Relaxed structures: P63/mmc Sr(0001) on Fm-3m Co(111)

1 cell of Sr(0001) on 3 of Co(111), with [2-1-10] along [1-21]; the film is strained by +0.3% and +0.3% in the plane and −0.1% along its normal. The learned potential PET-MAD placed the film on the substrate, for up to three pairs of terminations. DFT then relaxed up to 6 Å on each side of the interface, with the rest of the substrate held and the rest of the film rigid, and the same atoms of each slab alone.

The interface (Co18Sr4), relaxed in r2SCAN+rVV10:
22
Lattice="0 4.2894 0 -3.7147 -2.1447 0 0 0 38.4" pbc="T T F"
Co -2.477 -1.43 7.592
Co -1.238 0.715 7.592
Co 0 2.86 7.592
Co -1.238 -0.715 9.614
Co -2.477 1.43 9.614
Co 0 1.43 9.614
Co -2.477 0 11.636
Co 0 0 11.636
Co -1.238 2.145 11.636
Co -3.713 0.714 13.65
Co -1.234 0.711 13.65
Co -2.472 2.857 13.65
Co -3.7 -0.714 15.67
Co -2.47 1.416 15.67
Co -1.232 3.571 15.685
Co -3.69 -2.119 17.638
Co -1.249 2.11 17.64
Co -2.469 -0.005 17.715
Sr -0.726 3.279 20.302
Sr -1.958 1.149 23.891
Sr -0.721 3.294 27.39
Sr -1.956 1.16 30.837

The strained slab of P63/mmc Sr(0001) alone (Sr4), relaxed in r2SCAN+rVV10:
4
Lattice="0 4.2894 0 -3.7147 -2.1447 0 0 0 24" pbc="T T F"
Sr -0.719 3.305 6.799
Sr -1.961 1.157 10.244
Sr -0.722 3.293 13.753
Sr -1.957 1.159 17.201
